Relaxed structures from a DFT study of Nb on Mo's site in free-standing monolayer MoSSe (Janus 2H)

They can include metastable forms and reference structures, such as a clean host or a free molecule. Learned potentials proposed many of the starting structures, and made any amorphous part.

A slab (Mo35NbS36Se36, charge +2, net moment 1 μB), relaxed in r2SCAN+rVV10:
108
Lattice="19.4219 0 0 -9.7109 16.8198 0 0 0 19" pbc="T T F"
Se 0.002 1.906 7.923
Se 3.23 1.866 7.919
Se 6.475 1.873 7.888
Se 9.712 1.87 7.877
Se 12.948 1.873 7.887
Se 16.193 1.868 7.917
Se -1.625 4.69 7.893
Se 1.625 4.69 7.894
Se 4.859 4.668 7.89
Se 8.092 4.672 7.88
Se 11.33 4.674 7.88
Se 14.565 4.669 7.889
Se -3.239 7.48 7.876
Se 0.001 7.479 7.877
Se 3.24 7.478 7.877
Se 6.478 7.474 7.878
Se 9.712 7.472 7.878
Se 12.944 7.474 7.878
Se -4.852 10.273 7.875
Se -1.618 10.279 7.869
Se 1.621 10.279 7.869
Se 4.855 10.273 7.875
Se 8.094 10.277 7.887
Se 11.329 10.278 7.887
Se -6.467 13.071 7.898
Se -3.23 13.079 7.876
Se 0.002 13.08 7.868
Se 3.233 13.079 7.875
Se 6.47 13.072 7.898
Se 9.713 13.083 7.911
Se -8.056 15.87 7.914
Se -4.835 15.879 7.894
Se -1.614 15.886 7.877
Se 1.616 15.887 7.876
Se 4.84 15.88 7.894
Se 8.059 15.87 7.913
Mo 6.49 0.004 9.58
Mo 12.934 0.003 9.579
Mo 4.857 2.8 9.59
Mo 8.101 2.804 9.574
Mo 11.324 2.806 9.573
Mo 14.564 2.801 9.589
Mo -1.626 2.853 9.611
Mo 1.627 2.854 9.611
Mo -3.247 5.623 9.579
Mo 0 5.621 9.582
Mo 3.248 5.62 9.58
Mo 6.476 5.612 9.575
Mo 9.711 5.604 9.571
Mo 12.947 5.611 9.574
Mo -4.855 8.408 9.569
Mo -1.617 8.417 9.567
Mo 1.619 8.418 9.567
Mo 4.855 8.408 9.569
Mo 8.096 8.406 9.573
Mo 11.328 8.407 9.573
Mo -6.46 11.197 9.579
Mo -3.232 11.21 9.566
Mo 0.001 11.211 9.56
Mo 3.235 11.21 9.566
Mo 6.463 11.198 9.579
Mo 9.711 11.206 9.587
Mo -8.075 13.994 9.606
Mo -4.837 14.003 9.582
Mo -1.607 14.012 9.566
Mo 1.612 14.013 9.566
Mo 4.839 14.004 9.581
Mo 8.079 13.995 9.606
Mo -6.425 16.803 9.609
Mo 0 16.818 9.569
Mo 6.431 16.806 9.608
Nb 9.712 16.804 9.65
S 0.002 1.932 11.127
S 3.247 1.876 11.11
S 6.491 1.872 11.101
S 9.713 1.866 11.094
S 12.932 1.871 11.1
S 16.176 1.878 11.11
S -1.63 4.72 11.11
S 1.63 4.721 11.11
S 4.865 4.68 11.1
S 8.094 4.674 11.094
S 11.328 4.675 11.093
S 14.558 4.681 11.098
S -3.237 7.492 11.094
S 0.001 7.495 11.094
S 3.237 7.491 11.094
S 6.476 7.477 11.093
S 9.712 7.469 11.094
S 12.946 7.477 11.093
S -4.842 10.268 11.094
S -1.614 10.282 11.087
S 1.617 10.282 11.087
S 4.844 10.268 11.094
S 8.085 10.266 11.097
S 11.337 10.268 11.097
S -6.447 13.053 11.102
S -3.215 13.071 11.094
S 0.002 13.074 11.087
S 3.217 13.071 11.093
S 6.449 13.055 11.102
S 9.713 13.06 11.113
S -8.026 15.853 11.131
S -4.808 15.867 11.108
S -1.605 15.878 11.093
S 1.608 15.88 11.092
S 4.813 15.869 11.105
S 8.03 15.854 11.132

A slab (Mo35NbS36Se36, net moment 1 μB), relaxed in r2SCAN+rVV10:
108
Lattice="19.4219 0 0 -9.7109 16.8198 0 0 0 19" pbc="T T F"
Se 0.001 1.904 7.913
Se 3.234 1.866 7.911
Se 6.474 1.87 7.887
Se 9.712 1.871 7.878
Se 12.951 1.87 7.886
Se 16.192 1.866 7.913
Se -1.621 4.686 7.894
Se 1.625 4.683 7.896
Se 4.857 4.67 7.888
Se 8.093 4.672 7.88
Se 11.33 4.672 7.879
Se 14.567 4.67 7.887
Se -3.238 7.478 7.876
Se 0.002 7.479 7.877
Se 3.24 7.477 7.876
Se 6.477 7.473 7.879
Se 9.712 7.474 7.879
Se 12.947 7.474 7.878
Se -4.852 10.275 7.875
Se -1.617 10.278 7.87
Se 1.619 10.278 7.87
Se 4.855 10.274 7.875
Se 8.095 10.279 7.885
Se 11.329 10.279 7.885
Se -6.464 13.072 7.893
Se -3.232 13.079 7.876
Se 0.001 13.08 7.87
Se 3.234 13.078 7.875
Se 6.468 13.071 7.892
Se 9.713 13.086 7.908
Se -8.059 15.867 7.906
Se -4.841 15.883 7.894
Se -1.614 15.885 7.876
Se 1.615 15.885 7.875
Se 4.842 15.881 7.892
Se 8.064 15.868 7.911
Mo -1.626 2.842 9.603
Mo 1.628 2.834 9.602
Mo 4.86 2.804 9.585
Mo 8.096 2.804 9.572
Mo 11.328 2.804 9.571
Mo 14.565 2.804 9.584
Mo -3.243 5.621 9.576
Mo 0.002 5.625 9.579
Mo 3.245 5.622 9.577
Mo 6.477 5.607 9.572
Mo 9.712 5.606 9.569
Mo 12.947 5.608 9.571
Mo -4.853 8.41 9.568
Mo -1.617 8.416 9.566
Mo 1.62 8.415 9.566
Mo 4.855 8.41 9.568
Mo 8.094 8.407 9.571
Mo 11.33 8.407 9.57
Mo -6.462 11.2 9.575
Mo -3.23 11.209 9.565
Mo 0.001 11.212 9.561
Mo 3.233 11.209 9.565
Mo 6.465 11.199 9.575
Mo 9.712 11.209 9.582
Mo -8.07 13.989 9.599
Mo -4.838 14.006 9.578
Mo -1.612 14.013 9.565
Mo 1.614 14.012 9.564
Mo 4.841 14.005 9.577
Mo 8.072 13.992 9.599
Nb -9.701 16.812 9.643
Mo -6.437 16.813 9.601
Mo -3.22 16.817 9.576
Mo 0.001 16.818 9.567
Mo 3.222 16.818 9.575
Mo 6.436 16.808 9.602
S 0 1.937 11.128
S 3.251 1.874 11.11
S 6.486 1.868 11.098
S 9.712 1.867 11.093
S 12.938 1.868 11.098
S 16.176 1.874 11.108
S -1.626 4.714 11.106
S 1.629 4.71 11.106
S 4.862 4.681 11.099
S 8.096 4.673 11.094
S 11.328 4.673 11.093
S 14.562 4.681 11.098
S -3.237 7.489 11.094
S 0.002 7.495 11.095
S 3.239 7.489 11.095
S 6.475 7.476 11.092
S 9.712 7.473 11.093
S 12.95 7.476 11.092
S -4.843 10.272 11.094
S -1.613 10.281 11.088
S 1.616 10.281 11.088
S 4.846 10.271 11.093
S 8.088 10.27 11.097
S 11.336 10.269 11.097
S -6.444 13.055 11.103
S -3.219 13.072 11.093
S 0.002 13.077 11.088
S 3.222 13.071 11.093
S 6.447 13.055 11.103
S 9.713 13.067 11.108
S -8.028 15.848 11.13
S -4.816 15.872 11.104
S -1.605 15.878 11.094
S 1.608 15.878 11.093
S 4.816 15.87 11.104
S 8.032 15.85 11.126

A slab (Mo35NbS36Se36, charge +1, net moment 2 μB), relaxed in r2SCAN+rVV10:
108
Lattice="19.4219 0 0 -9.7109 16.8198 0 0 0 19" pbc="T T F"
Se 0 1.904 7.919
Se 3.231 1.868 7.913
Se 6.475 1.872 7.884
Se 9.711 1.87 7.876
Se 12.947 1.872 7.885
Se 16.191 1.868 7.914
Se -1.625 4.69 7.889
Se 1.625 4.69 7.888
Se 4.858 4.669 7.886
Se 8.093 4.673 7.879
Se 11.33 4.673 7.879
Se 14.564 4.669 7.887
Se -3.24 7.479 7.876
Se 0 7.479 7.877
Se 3.24 7.479 7.876
Se 6.478 7.475 7.876
Se 9.711 7.473 7.877
Se 12.945 7.475 7.877
Se -4.854 10.273 7.873
Se -1.619 10.279 7.869
Se 1.619 10.278 7.869
Se 4.853 10.273 7.873
Se 8.092 10.276 7.883
Se 11.33 10.276 7.883
Se -6.47 13.071 7.892
Se -3.233 13.078 7.874
Se 0 13.079 7.868
Se 3.232 13.078 7.874
Se 6.47 13.071 7.892
Se 9.711 13.08 7.901
Se -8.059 15.87 7.904
Se -4.837 15.879 7.887
Se -1.615 15.886 7.875
Se 1.615 15.886 7.876
Se 4.837 15.879 7.888
Se 8.058 15.869 7.904
Mo 6.487 0.002 9.574
Mo 9.711 -0.001 9.567
Mo 12.934 0.002 9.575
Mo 4.86 2.802 9.584
Mo 8.098 2.804 9.571
Mo 11.324 2.804 9.572
Mo 14.562 2.801 9.585
Mo -1.627 2.854 9.604
Mo 1.628 2.854 9.604
Mo -3.245 5.62 9.576
Mo 0 5.619 9.578
Mo 3.246 5.62 9.576
Mo 6.476 5.611 9.572
Mo 9.711 5.606 9.57
Mo 12.946 5.611 9.572
Mo -4.855 8.409 9.568
Mo -1.619 8.417 9.566
Mo 1.619 8.416 9.566
Mo 4.856 8.409 9.567
Mo 8.095 8.406 9.57
Mo 11.327 8.406 9.57
Mo -6.462 11.199 9.574
Mo -3.234 11.21 9.564
Mo 0 11.211 9.561
Mo 3.234 11.21 9.565
Mo 6.462 11.198 9.574
Mo 9.711 11.205 9.58
Mo -4.842 14.006 9.575
Mo -1.612 14.012 9.564
Mo 1.611 14.012 9.565
Mo 4.841 14.005 9.576
Mo 8.082 13.994 9.595
Mo 11.34 13.994 9.595
Mo -6.426 16.803 9.6
Mo 6.427 16.802 9.6
Nb 9.71 16.8 9.643
S 0 1.931 11.128
S 3.246 1.875 11.106
S 6.489 1.87 11.1
S 9.711 1.866 11.095
S 12.933 1.87 11.101
S 16.176 1.875 11.107
S -1.628 4.718 11.111
S 1.63 4.718 11.112
S 4.864 4.68 11.099
S 8.094 4.674 11.094
S 11.328 4.674 11.095
S 14.558 4.68 11.1
S -3.237 7.49 11.095
S 0 7.492 11.094
S 3.238 7.489 11.095
S 6.476 7.477 11.094
S 9.711 7.471 11.095
S 12.946 7.478 11.094
S -4.845 10.27 11.095
S -1.616 10.282 11.089
S 1.616 10.281 11.089
S 4.845 10.27 11.095
S 8.086 10.269 11.097
S 11.336 10.269 11.097
S -6.452 13.057 11.101
S -3.221 13.072 11.093
S -0.001 13.075 11.089
S 3.22 13.072 11.094
S 6.452 13.056 11.101
S 9.711 13.061 11.11
S -8.026 15.852 11.132
S -4.814 15.868 11.107
S -1.609 15.879 11.092
S 1.608 15.879 11.093
S 4.813 15.867 11.106
S 8.026 15.851 11.132

A slab (Mo35NbS36Se36, charge +1), relaxed in r2SCAN+rVV10:
108
Lattice="19.4219 0 0 -9.7109 16.8198 0 0 0 19" pbc="T T F"
Se -0.001 1.906 7.921
Se 3.236 1.868 7.915
Se 6.475 1.871 7.888
Se 9.711 1.872 7.877
Se 12.95 1.872 7.889
Se 16.192 1.865 7.922
Se -1.622 4.69 7.897
Se 1.626 4.684 7.899
Se 4.858 4.672 7.888
Se 8.094 4.673 7.878
Se 11.33 4.672 7.879
Se 14.565 4.67 7.889
Se -3.239 7.479 7.876
Se 0.002 7.481 7.876
Se 3.241 7.48 7.875
Se 6.477 7.474 7.878
Se 9.711 7.475 7.879
Se 12.947 7.474 7.877
Se -4.853 10.275 7.875
Se -1.616 10.279 7.867
Se 1.62 10.279 7.868
Se 4.854 10.274 7.876
Se 8.096 10.278 7.89
Se 11.328 10.278 7.889
Se -6.462 13.071 7.898
Se -3.231 13.08 7.875
Se 0.001 13.082 7.867
Se 3.234 13.079 7.876
Se 6.465 13.069 7.898
Se 9.711 13.088 7.92
Se -8.061 15.866 7.917
Se -4.842 15.886 7.899
Se -1.613 15.886 7.874
Se 1.615 15.886 7.876
Se 4.839 15.882 7.897
Se 8.063 15.868 7.927
Mo 9.712 -0.001 9.567
Mo 12.929 0.001 9.579
Mo 1.632 2.834 9.609
Mo 4.862 2.806 9.588
Mo 8.096 2.806 9.572
Mo 11.326 2.803 9.573
Mo 14.566 2.805 9.589
Mo -1.628 2.851 9.612
Mo -3.246 5.622 9.578
Mo 0.004 5.628 9.582
Mo 3.246 5.626 9.579
Mo 6.479 5.608 9.572
Mo 9.712 5.607 9.57
Mo 12.945 5.61 9.572
Mo -4.853 8.411 9.567
Mo -1.618 8.419 9.565
Mo 1.62 8.416 9.565
Mo 4.856 8.411 9.568
Mo 8.092 8.406 9.573
Mo 11.331 8.405 9.572
Mo -6.464 11.197 9.578
Mo -3.229 11.209 9.564
Mo 0.002 11.214 9.559
Mo 3.231 11.21 9.565
Mo 6.464 11.195 9.58
Mo 9.714 11.21 9.589
Mo -8.061 13.986 9.611
Mo -4.834 14.007 9.581
Mo -1.612 14.014 9.564
Mo 1.613 14.012 9.565
Mo 4.84 14.006 9.582
Mo 8.061 13.988 9.613
Mo -6.441 16.816 9.608
Mo -3.216 16.818 9.578
Mo 6.43 16.803 9.613
Nb 0.013 0.003 9.657
S -0.001 1.943 11.131
S 3.256 1.88 11.113
S 6.49 1.869 11.098
S 9.711 1.868 11.093
S 12.934 1.871 11.099
S 16.173 1.877 11.11
S -1.627 4.722 11.106
S 1.631 4.715 11.104
S 4.864 4.684 11.098
S 8.097 4.674 11.094
S 11.327 4.674 11.093
S 14.558 4.685 11.1
S -3.237 7.492 11.093
S 0.001 7.5 11.093
S 3.239 7.493 11.094
S 6.474 7.475 11.093
S 9.712 7.471 11.093
S 12.95 7.476 11.093
S -4.84 10.27 11.093
S -1.612 10.282 11.085
S 1.614 10.281 11.086
S 4.842 10.269 11.094
S 8.088 10.265 11.099
S 11.337 10.265 11.099
S 6.439 13.048 11.107
S -6.436 13.051 11.104
S -3.215 13.07 11.093
S 0 13.076 11.086
S 3.217 13.07 11.093
S 9.712 13.065 11.111
S -8.027 15.847 11.133
S -4.813 15.874 11.103
S -1.603 15.878 11.094
S 1.604 15.878 11.093
S 4.808 15.87 11.108
S 8.033 15.852 11.129

A slab (Mo35NbS36Se36, charge +1, net moment 2 μB), relaxed in HSE06:
108
Lattice="19.289 0 0 -9.6445 16.7047 0 0 0 19" pbc="T T F"
Se 0 1.893 7.945
Se 3.209 1.855 7.928
Se 6.431 1.86 7.887
Se 9.645 1.859 7.878
Se 12.858 1.86 7.887
Se 16.08 1.855 7.929
Se 4.826 4.638 7.891
Se 8.038 4.642 7.882
Se 11.251 4.642 7.882
Se 14.463 4.638 7.891
Se -1.614 4.661 7.889
Se 1.614 4.661 7.889
Se -3.22 7.428 7.879
Se 0 7.428 7.882
Se 3.22 7.427 7.879
Se 6.434 7.423 7.879
Se 9.645 7.422 7.879
Se 12.856 7.423 7.879
Se -4.822 10.203 7.875
Se -1.608 10.207 7.871
Se 1.608 10.207 7.871
Se 4.822 10.203 7.875
Se 8.038 10.205 7.885
Se 11.251 10.205 7.885
Se -6.428 12.981 7.894
Se -3.212 12.987 7.876
Se 0 12.99 7.869
Se 3.212 12.987 7.876
Se 6.429 12.981 7.894
Se 9.645 12.99 7.902
Se -7.999 15.76 7.912
Se -4.799 15.768 7.884
Se -1.603 15.778 7.877
Se 1.603 15.778 7.877
Se 4.799 15.768 7.884
Se 8 15.76 7.913
Mo 6.443 0.002 9.568
Mo 9.644 0.001 9.561
Mo 12.846 0.002 9.568
Mo 4.831 2.786 9.583
Mo 8.042 2.784 9.566
Mo 11.247 2.784 9.566
Mo 14.458 2.785 9.583
Mo -1.621 2.855 9.611
Mo 1.621 2.856 9.611
Mo -3.222 5.581 9.573
Mo 0 5.579 9.575
Mo 3.222 5.58 9.573
Mo 6.432 5.573 9.567
Mo 9.644 5.569 9.564
Mo 12.856 5.573 9.567
Mo 8.039 8.348 9.564
Mo 11.25 8.348 9.565
Mo -1.61 8.358 9.561
Mo 1.61 8.358 9.561
Mo 4.825 8.352 9.562
Mo 14.464 8.353 9.562
Mo -6.42 11.122 9.568
Mo -3.212 11.131 9.558
Mo 0 11.135 9.554
Mo 3.213 11.131 9.558
Mo 6.42 11.122 9.568
Mo 9.644 11.129 9.574
Mo -4.81 13.912 9.569
Mo -1.602 13.916 9.557
Mo 1.602 13.916 9.557
Mo 4.81 13.912 9.569
Mo 8.031 13.894 9.591
Mo 11.259 13.893 9.591
Mo -6.364 16.676 9.6
Mo 6.365 16.676 9.601
Nb 9.646 16.663 9.657
S 0 1.921 11.124
S 3.227 1.86 11.097
S 6.447 1.857 11.091
S 9.644 1.854 11.082
S 12.842 1.857 11.091
S 16.062 1.86 11.098
S 8.04 4.643 11.082
S 11.248 4.643 11.082
S -1.619 4.697 11.111
S 1.619 4.697 11.111
S 4.834 4.651 11.09
S 14.456 4.651 11.09
S -3.218 7.44 11.083
S 0 7.443 11.081
S 3.218 7.439 11.082
S 6.432 7.427 11.082
S 9.645 7.421 11.082
S 12.857 7.427 11.082
S -4.813 10.201 11.082
S -1.605 10.211 11.076
S 1.605 10.211 11.075
S 4.814 10.201 11.082
S 8.032 10.198 11.084
S 11.257 10.198 11.084
S -6.409 12.965 11.091
S -3.2 12.982 11.079
S 0 12.987 11.075
S 3.2 12.982 11.079
S 6.409 12.965 11.091
S 9.645 12.967 11.104
S -7.958 15.736 11.131
S 7.959 15.737 11.131
S -4.769 15.754 11.102
S -1.596 15.77 11.078
S 1.596 15.77 11.078
S 4.77 15.754 11.101

A slab (Mo35NbS36Se36, charge +1), relaxed in HSE06:
108
Lattice="19.289 0 0 -9.6445 16.7047 0 0 0 19" pbc="T T F"
Se 16.092 1.846 7.928
Se -0.001 1.894 7.927
Se 3.219 1.861 7.893
Se 6.435 1.86 7.873
Se 9.644 1.86 7.868
Se 12.863 1.862 7.881
Se 1.618 4.648 7.891
Se 4.824 4.643 7.879
Se 8.038 4.644 7.869
Se 11.252 4.641 7.873
Se 14.464 4.634 7.881
Se -1.61 4.672 7.876
Se -3.219 7.429 7.87
Se 0.004 7.431 7.87
Se 3.219 7.429 7.868
Se 6.432 7.423 7.872
Se 9.642 7.422 7.869
Se 12.856 7.423 7.868
Se -4.822 10.205 7.863
Se -1.607 10.21 7.86
Se 1.609 10.208 7.864
Se 4.82 10.203 7.868
Se 8.036 10.205 7.879
Se 11.251 10.202 7.873
Se -6.43 12.985 7.884
Se -3.213 12.992 7.862
Se -0.001 12.991 7.86
Se 3.211 12.986 7.87
Se 6.428 12.979 7.891
Se 9.642 12.986 7.893
Se -8.005 15.758 7.865
Se -4.815 15.781 7.884
Se -1.605 15.779 7.863
Se 1.602 15.778 7.87
Se 4.794 15.763 7.876
Se 8.004 15.759 7.927
Mo -3.213 11.134 9.545
Mo 0 11.137 9.545
Mo -1.604 13.92 9.545
Mo 1.599 13.915 9.55
Mo 3.236 0.018 9.577
Mo 6.444 0.001 9.555
Mo 9.642 0.002 9.551
Mo 12.847 0.006 9.561
Mo 1.624 2.802 9.588
Mo 4.834 2.785 9.565
Mo 8.042 2.79 9.554
Mo 11.248 2.782 9.557
Mo 14.469 2.783 9.576
Mo -1.605 2.874 9.602
Mo 0.003 5.584 9.564
Mo 3.223 5.59 9.564
Mo 6.434 5.569 9.557
Mo 9.644 5.569 9.554
Mo 12.859 5.573 9.557
Mo 16.063 5.576 9.561
Mo 8.039 8.349 9.557
Mo 11.249 8.346 9.554
Mo -4.825 8.354 9.551
Mo -1.606 8.362 9.55
Mo 1.61 8.357 9.552
Mo 4.822 8.353 9.554
Mo -6.423 11.124 9.554
Mo 3.213 11.132 9.552
Mo 6.415 11.119 9.564
Mo 9.65 11.127 9.565
Mo -4.808 13.913 9.558
Mo 4.81 13.911 9.563
Mo 8.03 13.898 9.588
Mo 11.247 13.893 9.577
Nb -9.563 16.658 9.638
Mo 6.353 16.658 9.601
S -0.007 1.925 11.102
S 3.242 1.865 11.095
S 6.445 1.856 11.074
S 9.641 1.856 11.071
S 12.845 1.86 11.082
S 16.078 1.854 11.085
S 4.83 4.65 11.077
S 8.041 4.643 11.073
S 11.249 4.642 11.071
S -1.615 4.709 11.098
S 1.624 4.675 11.087
S 14.456 4.651 11.082
S -3.217 7.44 11.069
S 0.001 7.445 11.073
S 3.217 7.44 11.078
S 6.431 7.424 11.072
S 9.644 7.42 11.073
S 12.858 7.428 11.072
S -4.814 10.204 11.069
S -1.606 10.215 11.065
S 1.604 10.211 11.067
S 4.81 10.199 11.078
S 8.033 10.197 11.077
S 11.26 10.195 11.074
S -6.41 12.972 11.072
S -3.203 12.986 11.066
S -0.005 12.989 11.065
S 3.197 12.982 11.073
S 6.408 12.961 11.087
S 9.651 12.965 11.095
S -7.956 15.73 11.14
S 4.759 15.749 11.098
S 7.975 15.749 11.102
S -4.794 15.77 11.072
S -1.6 15.772 11.069
S 1.593 15.771 11.068

A slab (Mo35NbS36Se36, charge +1), relaxed in HSE06:
108
Lattice="19.289 0 0 -9.6445 16.7047 0 0 0 19" pbc="T T F"
Se 0.001 1.891 7.948
Se 3.21 1.855 7.93
Se 6.431 1.861 7.889
Se 9.645 1.86 7.879
Se 12.859 1.861 7.889
Se 16.078 1.855 7.931
Se 4.826 4.639 7.891
Se 8.038 4.642 7.883
Se 11.251 4.641 7.883
Se 14.464 4.638 7.892
Se -1.613 4.66 7.892
Se 1.614 4.661 7.891
Se -3.22 7.427 7.88
Se 0 7.429 7.882
Se 3.22 7.428 7.88
Se 6.434 7.423 7.879
Se 9.645 7.422 7.879
Se 12.856 7.423 7.879
Se -4.822 10.203 7.875
Se -1.608 10.207 7.871
Se 1.608 10.207 7.871
Se 4.822 10.203 7.875
Se 8.038 10.205 7.885
Se 11.252 10.205 7.885
Se -6.428 12.981 7.894
Se -3.213 12.987 7.877
Se 0 12.99 7.87
Se 3.212 12.987 7.876
Se 6.428 12.981 7.894
Se 9.646 12.989 7.903
Se -8 15.759 7.914
Se -4.798 15.768 7.885
Se -1.602 15.778 7.877
Se 1.603 15.778 7.878
Se 4.799 15.768 7.887
Se 8.001 15.76 7.915
Mo 6.444 0.002 9.569
Mo 9.644 0.002 9.562
Mo 12.845 0.002 9.57
Mo 4.831 2.787 9.584
Mo 8.042 2.785 9.567
Mo 11.247 2.784 9.567
Mo 14.459 2.786 9.585
Mo -1.62 2.855 9.614
Mo 1.621 2.857 9.613
Mo -3.223 5.581 9.574
Mo 0.001 5.581 9.576
Mo 3.224 5.581 9.574
Mo 6.433 5.572 9.568
Mo 9.645 5.569 9.565
Mo 12.857 5.572 9.568
Mo 8.039 8.348 9.565
Mo 11.251 8.348 9.565
Mo -4.824 8.353 9.563
Mo -1.609 8.359 9.561
Mo 1.61 8.359 9.561
Mo 4.825 8.353 9.562
Mo -6.419 11.123 9.568
Mo -3.212 11.131 9.558
Mo 0 11.136 9.554
Mo 3.212 11.131 9.558
Mo 6.42 11.122 9.568
Mo 9.645 11.128 9.574
Mo -4.811 13.91 9.57
Mo -1.602 13.916 9.558
Mo 1.602 13.916 9.558
Mo 4.81 13.91 9.57
Mo 8.029 13.893 9.591
Mo 11.261 13.892 9.591
Mo -6.36 16.677 9.603
Mo 6.362 16.678 9.604
Nb 9.647 16.659 9.658
S 0.001 1.917 11.122
S 3.23 1.859 11.097
S 6.447 1.857 11.091
S 9.645 1.855 11.084
S 12.842 1.857 11.092
S 16.059 1.857 11.099
S 8.041 4.643 11.083
S 11.248 4.643 11.083
S -1.618 4.698 11.111
S 1.619 4.698 11.111
S 4.834 4.653 11.092
S 14.456 4.653 11.092
S -3.218 7.44 11.083
S 0 7.446 11.082
S 3.219 7.44 11.083
S 6.432 7.427 11.082
S 9.645 7.422 11.082
S 12.857 7.427 11.083
S -4.813 10.201 11.082
S -1.604 10.211 11.076
S 1.605 10.211 11.076
S 4.814 10.202 11.082
S 8.032 10.198 11.084
S 11.257 10.197 11.084
S -6.408 12.964 11.093
S -3.2 12.981 11.079
S 0 12.987 11.075
S 3.2 12.981 11.079
S 6.409 12.964 11.092
S 9.645 12.967 11.103
S -7.959 15.735 11.13
S 7.962 15.734 11.13
S -4.768 15.753 11.102
S -1.595 15.77 11.079
S 1.595 15.77 11.079
S 4.768 15.753 11.101

A slab (Mo35NbS36Se36, net moment 1 μB), relaxed in HSE06:
108
Lattice="19.289 0 0 -9.6445 16.7047 0 0 0 19" pbc="T T F"
Se -0.001 1.893 7.911
Se 3.217 1.858 7.897
Se 6.432 1.858 7.887
Se 9.644 1.858 7.886
Se 12.86 1.858 7.893
Se 16.082 1.851 7.927
Se 1.615 4.649 7.895
Se 4.824 4.642 7.891
Se 8.038 4.641 7.886
Se 11.251 4.64 7.889
Se 14.465 4.638 7.893
Se -1.609 4.665 7.888
Se -3.217 7.43 7.886
Se 0.004 7.43 7.886
Se 3.217 7.428 7.885
Se 6.431 7.424 7.887
Se 9.644 7.423 7.886
Se 12.858 7.423 7.886
Se -4.82 10.206 7.881
Se -1.606 10.209 7.88
Se 1.608 10.208 7.882
Se 4.82 10.204 7.885
Se 8.036 10.206 7.89
Se 11.252 10.205 7.887
Se -6.424 12.983 7.888
Se -3.212 12.991 7.881
Se 0 12.991 7.88
Se 3.211 12.986 7.886
Se 6.426 12.981 7.895
Se 9.644 12.99 7.897
Se -8.002 15.756 7.872
Se -4.811 15.777 7.888
Se -1.604 15.776 7.881
Se 1.602 15.776 7.885
Se 4.8 15.766 7.888
Se 8.004 15.759 7.911
Mo 3.241 0.004 9.577
Mo 9.642 -0.001 9.567
Mo 12.847 -0.001 9.573
Mo 1.624 2.805 9.585
Mo 4.828 2.786 9.573
Mo 8.04 2.786 9.569
Mo 11.25 2.783 9.571
Mo 14.462 2.787 9.583
Mo -1.609 2.852 9.599
Mo -3.221 5.579 9.573
Mo 0.002 5.582 9.574
Mo 3.219 5.581 9.574
Mo 6.432 5.569 9.57
Mo 9.644 5.568 9.57
Mo 12.859 5.57 9.572
Mo 8.037 8.35 9.57
Mo 11.252 8.349 9.569
Mo -4.823 8.354 9.567
Mo -1.606 8.358 9.567
Mo 1.61 8.357 9.568
Mo 4.821 8.353 9.57
Mo -6.422 11.127 9.568
Mo -3.211 11.134 9.564
Mo 0 11.136 9.564
Mo 3.212 11.132 9.568
Mo 6.42 11.126 9.573
Mo 9.646 11.131 9.573
Mo -4.812 13.915 9.568
Mo -1.604 13.918 9.564
Mo 1.603 13.916 9.566
Mo 4.811 13.911 9.574
Mo 8.028 13.896 9.585
Mo 11.262 13.896 9.577
Nb -9.598 16.677 9.621
Mo -3.202 16.703 9.568
Mo 6.37 16.672 9.599
S -0.002 1.915 11.113
S 3.23 1.858 11.093
S 6.437 1.855 11.085
S 9.642 1.855 11.085
S 12.849 1.856 11.092
S 16.073 1.856 11.089
S 4.827 4.645 11.087
S 8.038 4.641 11.086
S 11.25 4.641 11.086
S 14.462 4.649 11.093
S -1.612 4.69 11.104
S 1.618 4.664 11.095
S -3.216 7.437 11.085
S 0.002 7.439 11.087
S 3.216 7.433 11.089
S 6.43 7.424 11.086
S 9.645 7.423 11.086
S 12.859 7.427 11.085
S -4.816 10.206 11.084
S -1.606 10.211 11.082
S 1.605 10.21 11.084
S 4.815 10.203 11.089
S 8.035 10.202 11.087
S 11.257 10.203 11.085
S -6.413 12.976 11.086
S -3.207 12.988 11.082
S -0.002 12.989 11.082
S 3.204 12.983 11.087
S 6.414 12.971 11.095
S 9.65 12.978 11.093
S -7.968 15.737 11.128
S 7.985 15.749 11.113
S -4.799 15.771 11.086
S -1.602 15.772 11.084
S 1.596 15.772 11.085
S 4.777 15.755 11.103
